Relaxed structures: amorphous Al38Hf36La26 oxynitride with 50% N

A learned potential made each cell by melting and quenching, and DFT then relaxed it at 0 K.

A cell of the glass, with its volume free (Al16Hf16La11N29O29), relaxed in r2SCAN+rVV10:
101
Lattice="11.1025 0 0 0 11.1025 0 0 0 11.1025" pbc="T T T"
N 6.51 2.875 0.309
La 10.509 2.028 0.408
N 1.18 6.038 0.382
La 2.981 4.348 0.518
O 6.636 8.178 0.455
N 8.817 0.306 0.578
N 4.879 5.567 0.59
Hf 10.277 9.436 0.74
Hf 6.694 0.905 0.875
Al 3.411 1.274 0.93
O 1.709 0.735 0.987
N 4.726 0.033 1.102
N 3.553 8.249 1.079
N 9.607 7.535 1.18
Hf 6.706 4.829 1.297
O 10.098 4.153 1.414
Al 4.631 6.931 1.847
Hf 10.944 6.007 1.921
O 3.582 2.569 2.146
Hf 7.297 8.267 2.408
N 10.687 10.552 2.496
Al 8.965 0.367 2.643
O 1.715 4.482 2.646
Al 2.459 8.333 2.592
Al 1.319 0.063 2.677
N 7.162 1.059 2.821
N 6.188 6.568 2.787
Al 4.36 10.421 2.794
Al 9.377 3.707 3.041
O 0.916 7.448 3.039
N 7.622 4.212 3.119
N 2.613 9.995 3.298
O 9.754 1.944 3.422
Al 2.336 2.989 3.391
O 3.536 7.066 3.364
N 5.719 9.301 3.358
O 8.277 9.95 3.434
O 8.605 7.339 3.717
N 1.457 1.48 3.904
La 5.692 2.798 3.932
O 4.834 0.577 4.041
N 10.403 4.903 4.051
Al 6.678 10.827 4.057
La 10.263 8.799 4.248
Hf 7.396 5.905 4.405
La 1.825 5.817 4.668
Al 10.948 1.46 4.768
O 3.236 3.634 4.79
Hf 4.786 8.014 4.887
O 6.003 4.669 5.486
La 3.205 0.59 5.602
O 10.629 10.965 5.576
O 6.475 7.534 5.669
O 7.165 0.155 5.758
Hf 9.991 4.376 5.931
O 3.513 6.677 6.076
O 10.943 2.488 6.248
N 4.456 9.561 6.175
N 8.428 5.691 6.327
O 5.416 2.13 6.381
O 0.452 8.164 6.353
N 8.364 3.017 6.617
Al 7.125 1.667 6.711
O 8.903 8.658 6.701
Al 7.152 4.457 6.851
O 0.406 5.339 6.863
La 4.022 4.298 6.953
La 6.652 9.432 7.303
Hf 10.378 9.95 7.257
Al 8.495 7.071 7.48
O 3.039 2.054 7.627
Al 0.22 6.96 7.597
La 2.949 8.558 7.668
Hf 9.919 1.968 8.053
O 1.058 10.134 8.14
N 9.17 0.12 8.301
N 6.042 4.616 8.386
O 7.057 1.809 8.527
N 9.868 6.794 8.731
N 7.164 7.507 8.717
O 1.495 7.027 8.799
La 4.911 1.177 8.955
Al 2.126 2.531 9.03
O 2.257 4.255 9.198
N 0.588 1.651 9.377
N 4.208 7.635 9.55
N 3.509 10.362 9.519
N 9.438 3.182 9.619
La 0.035 4.974 9.638
Hf 7.428 3.518 9.678
Hf 5.775 6.302 9.662
Al 8.3 10.778 9.907
Hf 1.631 10.876 9.926
N 6.462 10.635 10.005
O 9.171 9.263 10.122
Hf 8.546 7.326 10.307
O 3.252 2.101 10.446
N 7.61 5.452 10.718
Hf 2.196 7.634 10.662
Hf 4.918 9.369 10.757
N 0.965 9.248 10.972

A cell of the glass, with its volume free (Al17Hf15La12N29O30), relaxed in r2SCAN+rVV10:
103
Lattice="11.3671 0 0 0 11.3671 0 0 0 11.3671" pbc="T T T"
O 1.972 9.176 0.025
N 4.334 5.175 0.249
O 5.44 11.181 0.189
N 8.427 0.872 0.293
Hf 6.313 4.58 0.276
Hf 3.011 7.527 0.254
N 10.695 3.522 0.586
La 10.864 9.236 0.738
N 5.515 2.613 0.886
Hf 3.517 3.12 1.045
Al 9.333 2.393 1.127
O 8.189 3.833 1.073
O 4.839 7.965 1.065
N 3.249 1.112 1.436
Al 4.985 0.486 1.802
O 2.266 6.626 1.821
N 7.271 9.18 1.855
O 0.619 10.857 1.982
N 9.446 6.474 2.055
Hf 8.072 11.193 2.172
La 0.345 5.137 2.337
N 6.387 5.282 2.297
Hf 4.385 5.846 2.317
Al 8.286 5.043 2.464
N 9.614 1.362 2.695
N 3.64 4.04 2.821
N 6.488 0.8 2.997
Hf 5.579 8.734 2.958
Al 10.734 11.337 3.112
N 9.537 9.944 3.214
N 4.496 10.425 3.167
Hf 8.619 8.084 3.264
La 2.391 0.161 3.452
O 0.369 3.192 3.57
La 6.084 3.197 3.608
N 8.786 3.952 3.873
N 4.527 7.126 3.925
Al 10.069 2.625 3.981
Al 5.34 0.232 4.365
N 6.927 8.284 4.528
O 0.28 0.133 4.632
N 4.171 1.733 4.7
O 0.446 8.382 4.742
La 2.408 3.557 4.755
O 1.02 5.739 4.901
O 9.461 7.39 4.957
La 2.662 8.212 5.005
O 6.815 5.14 5.414
Al 11.065 6.824 5.421
Al 8.461 4.589 5.543
Hf 5.815 6.881 5.487
O 2.918 10.443 5.638
O 10.225 1.966 5.672
La 10.282 9.603 5.894
O 5.913 0.274 6.065
Al 0.364 1.073 6.135
O 3.707 4.902 6.094
O 10.007 5.109 6.301
Al 4.658 1.497 6.437
O 4.984 8.409 6.585
N 1.103 2.639 6.923
O 8.366 3.351 6.896
O 5.496 2.88 7.222
O 2.511 7.556 7.171
N 11.119 7.349 7.265
Al 2.56 10.813 7.287
Hf 10.38 3.125 7.446
La 1.641 5.464 7.406
N 0.695 11.06 7.381
Al 4.626 4.47 7.536
La 6.632 9.944 7.495
O 3.461 1.013 7.648
Al 9.982 6.059 7.831
O 8.907 10.171 7.848
N 5.443 6.023 8.018
Hf 7.202 2.452 8.204
Al 2.397 2.334 8.296
Hf 4.208 7.744 8.367
O 8.45 6.393 8.524
O 3.105 9.775 8.645
N 3.264 3.915 8.707
N 10.069 1.692 8.904
N 10.907 4.65 8.886
La 0.872 8.523 8.942
Al 0.205 0.553 8.954
N 7.051 0.614 9.031
Al 6.803 6.664 9.07
N 5.944 8.465 9.349
N 2.77 6.759 9.733
Hf 8.967 11.11 9.657
N 1.547 1.537 9.761
O 6.903 3.31 9.923
O 11.001 10.599 10.047
Al 3.184 4.996 10.185
Hf 0.338 3.245 10.313
O 8.51 9.446 10.735
O 11.114 7.434 10.775
La 2.934 11.21 10.819
La 9.493 5.807 10.92
N 7.14 6.436 10.909
Hf 6.602 1.383 10.969
O 1.972 4.084 11.224
Hf 6.773 8.437 11.272

A cell of the glass, with its volume free (Al17Hf16La11N30O29), relaxed in r2SCAN+rVV10:
103
Lattice="11.2349 0 0 0 11.2349 0 0 0 11.2349" pbc="T T T"
O 10.251 9.7 0.045
Hf 2.753 4.595 0.279
La 6.801 5.127 0.414
N 5.063 6.618 0.507
O 4.476 3.465 0.579
Al 10.506 3.996 0.611
Hf 9.655 7.307 0.592
N 3.001 9.216 0.564
Al 6.489 11.099 0.597
Al 2.316 7.525 0.698
O 4.875 0.712 0.769
O 5.876 9.46 0.943
Hf 1.12 10.182 0.956
N 9.36 5.36 1.239
O 0.726 8.095 1.364
Al 9.439 10.179 1.549
N 7.922 11.17 1.727
O 2.657 6.189 1.878
La 8.459 2.259 1.954
O 2.347 3.601 2.08
N 9.299 8.485 2.247
Hf 4.185 10.012 2.168
N 10.669 3.17 2.306
O 6.496 3.471 2.299
O 2.431 11.205 2.32
O 10.897 10.872 2.36
Hf 4.691 6.665 2.542
La 4.437 2.244 2.58
N 6.677 6.223 2.872
Al 9.943 4.782 2.963
La 0.821 1.662 3.265
O 0.026 5.88 3.329
Hf 7.767 7.916 3.364
N 5.295 11.226 3.439
N 4.417 8.419 3.535
Al 7.202 11.1 3.473
Hf 1.902 5.099 3.552
La 11.224 8.248 3.717
Hf 6.721 4.594 4.059
N 7.763 1.413 4.214
N 8.742 4.184 4.232
N 4.044 5.447 4.221
N 7.308 9.534 4.49
O 9.158 7.53 4.721
O 5.31 3.038 4.832
N 2.02 3.384 4.826
Al 8.979 2.439 5.091
N 1.678 6.732 5.092
Hf 5.267 10.007 5.192
Al 3.769 3.951 5.337
N 10.706 1.846 5.428
Hf 3.554 7.343 5.418
Al 6.544 1.824 5.585
O 6.923 5.626 5.856
N 3.354 9.449 5.896
Al 0.573 3.19 6.033
O 10.789 4.644 6.17
Hf 8.477 8.802 6.241
O 9.694 10.305 6.17
N 5.602 0.459 6.388
Hf 8.729 4.906 6.471
N 7.801 2.904 6.552
Hf 0.327 6.488 6.627
Al 10.665 0.496 6.695
O 0.4 8.496 6.769
O 6.28 8.836 6.756
La 3.339 1.183 6.936
Al 1.847 9.487 6.895
O 1.153 11.11 6.977
N 3.843 3.627 7.097
O 9.454 6.903 7.051
N 4.048 6.866 7.405
O 1.24 2.848 7.65
La 5.78 4.749 7.787
Al 5.401 7.921 8.035
N 1.45 5.72 8.125
Al 2.444 4.074 8.151
O 8.466 8.957 8.327
La 6.484 10.735 8.419
N 10.136 0.814 8.467
N 8.506 4.864 8.536
O 2.247 8.867 8.591
O 6.52 6.756 8.689
Al 2.732 7.061 8.684
La 8.377 2.487 8.988
Hf 8.503 6.879 8.976
La 10.709 9.792 9.006
N 4.093 0.587 9.059
N 5.157 9.02 9.508
O 6.166 3.348 9.66
O 3.057 3.43 9.739
La 0.577 1.935 9.774
Al 0.695 5.852 9.861
O 10.517 6.971 9.907
Hf 3.279 10.087 9.896
Hf 4.817 2.066 10.338
O 6.793 0.82 10.354
N 2.349 6.537 10.425
N 1.384 11.033 10.404
N 0.748 4.331 10.875
O 9.645 2.707 10.952
N 7.828 7.423 10.967
Al 5.962 8.072 10.981

A cell of the glass, with its volume free (Al16Hf16La11N29O29), relaxed in r2SCAN+rVV10:
101
Lattice="11.2712 0 0 0 11.2712 0 0 0 11.2712" pbc="T T T"
O 1.236 0.093 0.104
N 9.932 3.972 0.091
N 6.846 8.878 0.106
Hf 7.925 10.612 0.213
O 4.808 2.857 0.437
O 4.738 10.888 0.535
N 1.314 5.087 0.659
Al 5.136 9.097 0.698
La 0.505 2.284 0.808
O 7.551 3.057 1.107
N 0.967 8.862 1.302
N 9.792 10.349 1.326
Hf 0.413 6.971 1.37
Hf 5.354 1.33 1.588
N 7.246 0.307 1.895
Hf 9.141 4.133 2.042
O 3.817 5.483 2.021
N 7.981 5.768 1.992
La 2.813 10.21 1.954
La 5.974 4.559 2.157
Al 2.221 4.771 2.207
O 10.089 2.086 2.345
La 8.082 7.89 2.335
N 4.615 8.425 2.379
O 3.464 1.028 2.456
Hf 9.013 0.414 2.917
Al 3.533 6.957 2.927
O 2.042 3.202 2.957
N 10.545 7.435 3.003
Hf 11.046 9.422 3.048
O 1.736 6.281 3.125
N 5.35 2.43 3.483
N 10.542 4.56 3.701
Al 3.437 2.221 3.823
O 7.979 3.562 3.81
O 11.227 0.232 3.94
N 1.69 9.44 3.932
O 9.151 9.726 3.87
Al 0.104 6.146 4.045
Al 5.072 8.524 4.196
Al 6.929 2.168 4.369
O 5.959 5.328 4.42
O 3.933 7.199 4.617
La 0.135 2.552 4.673
O 6.721 8.062 4.668
N 8.251 0.929 4.753
Al 1.415 10.984 4.849
Al 9.067 4.528 4.876
O 2.331 1.214 5.035
O 4.598 9.811 5.241
O 3.504 3.329 5.336
Al 6.892 6.44 5.418
N 8.709 6.18 5.664
N 0.532 6.432 5.811
La 7.992 10.035 5.838
Hf 5.363 3.996 5.876
La 2.3 8.181 5.908
N 6.662 2.443 6.283
Al 8.543 1.862 6.361
N 9.383 3.518 6.415
O 1.114 10.269 6.418
Al 10.149 6.921 6.47
Hf 2.974 2.23 7.038
N 6.385 5.626 6.998
Al 4.644 10.07 6.951
N 1.055 3.017 7.138
O 10.018 8.558 7.133
O 3.942 0.375 7.319
N 9.331 0.366 7.282
Hf 0.807 5.085 7.368
O 6.29 10.163 7.61
Hf 8.358 4.973 7.67
N 4.463 3.652 7.801
Hf 11.018 10.357 7.816
N 3.734 8.75 7.951
N 10.324 5.837 8.216
La 5.849 1.616 8.455
Al 5.651 4.95 8.531
O 0.845 0.589 8.583
Al 0.245 2.226 8.64
O 8.067 6.994 8.808
N 1.804 5.862 8.906
Al 8.986 0.447 9.084
N 7.218 3.943 9.131
La 6.197 8.175 9.129
O 3.269 1.846 9.217
Hf 9.773 7.83 9.211
O 0.788 9.2 9.242
Hf 3.146 7.381 9.386
O 9.948 1.929 9.491
La 2.834 10.875 9.522
N 4.722 6.151 9.566
N 9.508 9.978 9.671
O 0.901 3.292 9.894
N 7.551 0.927 10.117
La 3.306 3.976 10.183
Hf 11.247 5.167 10.335
Hf 8.295 2.925 10.54
N 10.586 7.147 10.93
O 3.743 8.664 10.879
Hf 11.191 9.846 11.143

A cell of the glass, with its volume free (Al17Hf15La12N29O30), relaxed in r2SCAN+rVV10:
103
Lattice="11.2826 0 0 0 11.2826 0 0 0 11.2826" pbc="T T T"
O 8.771 8.188 0.201
Al 4.497 3.772 0.403
O 1.263 0.003 0.487
N 5.491 10.335 0.568
Al 4.691 8.661 0.693
Al 11 10.329 0.889
Al 4.999 0.757 1.028
N 0.329 3.232 1.041
Al 1.634 4.516 1.233
La 1.702 7.588 1.199
N 3.075 3.509 1.499
N 10.119 5.883 1.48
La 7.874 10.485 1.519
O 5.848 4.04 1.584
Hf 1.988 1.669 1.684
O 6.444 1.193 1.966
Hf 9.484 7.71 2.205
O 3.71 0.708 2.272
N 4.393 7.808 2.313
Hf 10.319 4.093 2.376
N 10.42 9.571 2.435
Al 6.833 2.87 2.452
N 8.683 2.919 2.679
O 1.642 5.606 2.685
N 7.707 8.067 3.049
N 0.787 1.396 3.214
La 4.103 4.541 3.444
Al 6.019 7.517 3.403
O 1.521 8.12 3.555
O 7.894 11.207 3.893
Hf 3.491 8.259 4.117
La 0.836 10.489 4.077
O 11.039 4.465 4.227
O 10.23 7.129 4.185
La 5.331 0.224 4.284
N 6.417 2.671 4.3
Hf 0.806 6.348 4.445
Hf 8.44 1.716 4.452
N 5.856 5.99 4.472
O 2.617 3.244 4.569
O 5.43 8.623 4.738
O 3.185 10.145 4.717
Hf 0.609 2.58 4.895
La 8.129 5.738 4.988
La 8.802 9.346 5.139
N 3.014 6.613 5.304
N 10.141 1.665 5.633
Al 4.748 6.084 5.988
N 11.008 9.83 6.08
N 1.58 1.14 6.313
Hf 6.047 2.914 6.32
O 7.654 1.614 6.432
O 4.512 4.352 6.384
N 7.781 7.58 6.399
N 6.458 10.271 6.414
N 4.502 1.494 6.477
Hf 2.961 2.898 6.528
Al 6.127 8.449 6.471
O 0.754 6.946 6.597
N 0.884 3.862 6.654
O 7.295 4.404 7.034
La 3.442 10.681 7.039
Hf 11.094 0.378 7.086
O 9.747 5.564 7.144
Al 2.619 7.225 7.062
Al 0.254 5.415 7.434
N 4.75 7.437 7.378
La 9.325 3.203 7.528
Al 0.231 8.685 7.465
Al 8.855 7.03 7.767
O 2.056 8.789 7.814
Hf 7.095 0.117 7.885
O 9.164 0.086 8.132
Al 1.005 3.129 8.387
O 6.199 2.296 8.474
O 2.596 6.203 8.482
N 10.169 8.029 8.57
O 11.1 1.88 8.681
N 2.814 3.123 8.734
O 0.278 10.349 8.725
O 5.288 11.047 8.911
N 0.426 4.691 9.149
Hf 4.303 1.668 9.213
O 2.833 0.199 9.251
O 7.97 6.513 9.279
La 6.653 4.454 9.437
N 7.561 9.69 9.409
Al 2.425 4.852 9.629
Hf 4.209 7.079 9.552
Hf 9.616 9.882 9.562
O 8.797 3.7 9.866
Al 5.876 9.889 10.112
Hf 1.809 10.02 10.08
Al 7.541 7.958 10.23
N 4.351 5.13 10.312
La 10.268 6.004 10.392
N 5.766 7.979 10.56
La 10.174 2.078 10.849
N 3.138 8.541 10.781
N 4.787 2.064 11.05
O 0.263 8.982 11.081
O 1.723 5.669 11.19
N 9.621 11.128 11.277
